Relaxed structures: Ti4GeSb7

One point defect at a time was put into Ti4GeSb7: Ti vacancy (site 3 of 4); Ti vacancy (site 4 of 4); Sb vacancy (site 3 of 7). The perfect cell has 24 atoms. Its lattice was held, and the atoms relaxed.

Ti4GeSb7 (Pm), relaxed in r2SCAN:
{"group": "Pm", "cell": {"a": 7.161, "b": 3.847, "c": 9.226, "beta": 90.54}, "sites": [["Ge", "1b", 0.1012, 0.5, 0.2834], ["Sb", "1a", 0.3, 0, 0.9868], ["Sb", "1a", 0.3579, 0, 0.3704], ["Sb", "1a", 0.8139, 0, 0.1887], ["Sb", "1a", 0.8813, 0, 0.7829], ["Sb", "1b", 0.1846, 0.5, 0.6741], ["Sb", "1b", 0.6052, 0.5, 0.8784], ["Sb", "1b", 0.6783, 0.5, 0.4743], ["Ti", "1a", 0.4885, 0, 0.6649], ["Ti", "1a", 0.9871, 0, 0.487], ["Ti", "1b", 0.4938, 0.5, 0.1709], ["Ti", "1b", 0.9994, 0.5, 0.9985]]}

Ti4GeSb7 (Pm), relaxed in PBEsol:
{"group": "Pm", "cell": {"a": 7.097, "b": 3.797, "c": 9.138, "beta": 90.61}, "sites": [["Ge", "1a", 0.0997, 0, 0.2829], ["Sb", "1a", 0.1885, 0, 0.6734], ["Sb", "1a", 0.6034, 0, 0.8793], ["Sb", "1a", 0.6823, 0, 0.475], ["Sb", "1b", 0.2958, 0.5, 0.988], ["Sb", "1b", 0.3598, 0.5, 0.3713], ["Sb", "1b", 0.8097, 0.5, 0.1881], ["Sb", "1b", 0.8825, 0.5, 0.7818], ["Ti", "1a", 0.4924, 0, 0.1704], ["Ti", "1a", 0.9961, 0, 0.9983], ["Ti", "1b", 0.4916, 0.5, 0.6644], ["Ti", "1b", 0.9893, 0.5, 0.4874]]}

A neutral Ti vacancy (site 3 of 4) in Ti4GeSb7 (Pm), 24-atom cell, relaxed in r2SCAN:
23
Lattice="0 -7.6936 0 7.1612 -3.8468 0.0053 -0.0939 3.8468 9.2253" pbc="T T T"
Ti 0.014 -7.688 0.019
Ti 0.014 -3.852 0.019
Sb 4.98 -9.617 0.13
Sb 2.842 -7.649 1.179
Sb 2.842 -3.892 1.179
Sb 0.863 -1.923 1.974
Sb 0.81 -5.77 2.057
Sb 5.821 -7.699 3.005
Sb 5.821 -3.841 3.005
Ti 3.65 -1.923 3.091
Ti -0.03 -1.923 4.71
Ti 0.051 1.923 4.746
Sb 2.22 -3.846 4.863
Sb 2.22 0 4.863
Sb 4.507 -5.77 5.75
Sb 4.534 -1.923 5.789
Ge 6.359 -7.669 6.622
Ge 6.359 -3.871 6.622
Sb 1.297 -1.923 7.481
Sb 1.265 1.923 7.508
Ti 3.545 -3.846 7.675
Ti 3.545 0 7.675
Sb 4.995 -1.923 9.201

A neutral Ti vacancy (site 3 of 4) in Ti4GeSb7 (Pm), 24-atom cell, relaxed in PBEsol:
23
Lattice="0 -7.5946 0 7.0968 -3.7973 0.0011 -0.0984 3.7973 9.1374" pbc="T T T"
Ti 0.034 -7.583 0.025
Ti 0.034 -3.809 0.025
Sb 4.957 -9.493 0.13
Sb 2.828 -7.531 1.166
Sb 2.828 -3.86 1.166
Sb 0.853 -1.899 1.968
Sb 0.774 -5.696 2.052
Sb 5.723 -7.577 2.975
Sb 5.723 -3.815 2.975
Ti 3.598 -1.899 3.059
Ti -0.029 -1.899 4.666
Ti 0.028 1.899 4.705
Sb 2.18 -3.808 4.785
Sb 2.18 0.011 4.785
Sb 4.454 -5.696 5.681
Sb 4.472 -1.899 5.725
Ge 6.31 -7.571 6.56
Ge 6.31 -3.821 6.56
Sb 1.302 -1.899 7.414
Sb 1.276 1.899 7.445
Ti 3.517 -3.797 7.603
Ti 3.517 -0.001 7.603
Sb 4.981 -1.899 9.104

A neutral Ti vacancy (site 4 of 4) in Ti4GeSb7 (Pm), 24-atom cell, relaxed in r2SCAN:
23
Lattice="0 -7.6936 0 7.1612 -3.8468 0.0053 -0.0939 3.8468 9.2253" pbc="T T T"
Sb 5.018 -9.617 0.099
Sb 5.056 -5.77 0.098
Sb 2.795 -7.661 1.117
Sb 2.795 -3.88 1.117
Sb 0.822 -1.923 2.009
Sb 0.784 -5.77 2.124
Sb 5.774 -7.691 3.027
Sb 5.774 -3.85 3.027
Ti 3.559 -5.77 3.108
Ti 3.64 -1.923 3.071
Ti 0.04 -1.923 4.736
Sb 2.264 -3.815 4.856
Sb 2.264 -0.032 4.856
Sb 4.579 -1.923 5.735
Sb 4.52 -5.77 5.822
Ge 6.396 -7.66 6.574
Ge 6.396 -3.881 6.574
Sb 1.275 -1.923 7.516
Ti 3.553 -3.837 7.65
Ti 3.553 -0.01 7.65
Sb 1.298 1.923 7.567
Ti -0.074 -3.85 9.214
Ti -0.074 0.003 9.214

A neutral Ti vacancy (site 4 of 4) in Ti4GeSb7 (Pm), 24-atom cell, relaxed in PBEsol:
23
Lattice="0 -7.5946 0 7.0968 -3.7973 0.0011 -0.0984 3.7973 9.1374" pbc="T T T"
Sb 5.001 -9.493 0.088
Sb 5.035 -5.696 0.091
Sb 2.784 -7.561 1.098
Sb 2.784 -3.831 1.098
Sb 0.8 -1.899 1.994
Sb 0.768 -5.696 2.109
Sb 5.695 -7.602 3.019
Sb 5.695 -3.79 3.019
Ti 3.572 -1.899 3.045
Ti 3.512 -5.696 3.083
Ti 0.028 -1.899 4.683
Sb 2.19 -3.793 4.805
Sb 2.19 -0.004 4.805
Sb 4.515 -1.899 5.667
Sb 4.474 -5.696 5.754
Ge 6.348 -7.574 6.503
Ge 6.348 -3.818 6.503
Sb 1.292 -1.899 7.439
Sb 1.329 1.899 7.503
Ti 3.524 -3.786 7.576
Ti 3.524 -0.011 7.576
Ti -0.055 -3.799 9.122
Ti -0.055 0.002 9.122

A neutral Sb vacancy (site 3 of 7) in Ti4GeSb7 (Pm), 24-atom cell, relaxed in r2SCAN:
23
Lattice="0 -7.6936 0 7.1612 -3.8468 0.0053 -0.0939 3.8468 9.2253" pbc="T T T"
Ti 0.071 -7.694 0.008
Ti 7.159 -7.694 0.039
Sb 5.047 -9.629 0.141
Sb 5.047 -5.758 0.141
Sb 2.819 -3.847 1.106
Sb 2.857 -7.694 1.17
Sb 0.896 -5.777 2.063
Sb 0.896 -1.917 2.063
Sb 5.777 -7.694 3.031
Ti 3.757 -5.667 3.038
Sb 5.895 -3.847 3.018
Ti 3.757 -2.027 3.038
Ti 7.102 -9.506 4.764
Ti 7.102 -5.881 4.764
Sb 2.255 -3.847 4.862
Sb 4.411 -5.861 5.762
Sb 4.411 -1.833 5.762
Ge 6.33 -7.694 6.644
Ge 6.284 -3.847 6.581
Sb 1.238 -1.88 7.431
Sb 1.238 1.88 7.431
Ti 3.575 -3.847 7.671
Ti 3.559 0 7.684

A neutral Sb vacancy (site 3 of 7) in Ti4GeSb7 (Pm), 24-atom cell, relaxed in PBEsol:
23
Lattice="0 -7.5946 0 7.0968 -3.7973 0.0011 -0.0984 3.7973 9.1374" pbc="T T T"
Ti 0.09 -7.595 0.009
Ti 0.017 -3.797 0.041
Sb 5.021 -9.506 0.128
Sb 5.021 -5.683 0.128
Sb 2.837 -7.595 1.135
Sb 2.801 -3.797 1.09
Sb 0.87 -5.704 2.048
Sb 0.87 -1.891 2.048
Sb 5.707 -7.595 3.009
Ti 3.691 -5.608 3.015
Sb 5.81 -3.797 2.993
Ti 3.691 -1.987 3.015
Ti 7.044 -9.406 4.708
Ti 7.044 -5.783 4.708
Sb 2.209 -3.797 4.803
Sb 4.365 -5.783 5.699
Sb 4.365 -1.812 5.699
Ge 6.227 -3.797 6.523
Ge 6.281 -7.595 6.582
Sb 1.247 -1.858 7.366
Sb 1.247 1.858 7.366
Ti 3.536 -3.797 7.596
Ti 3.521 0 7.608
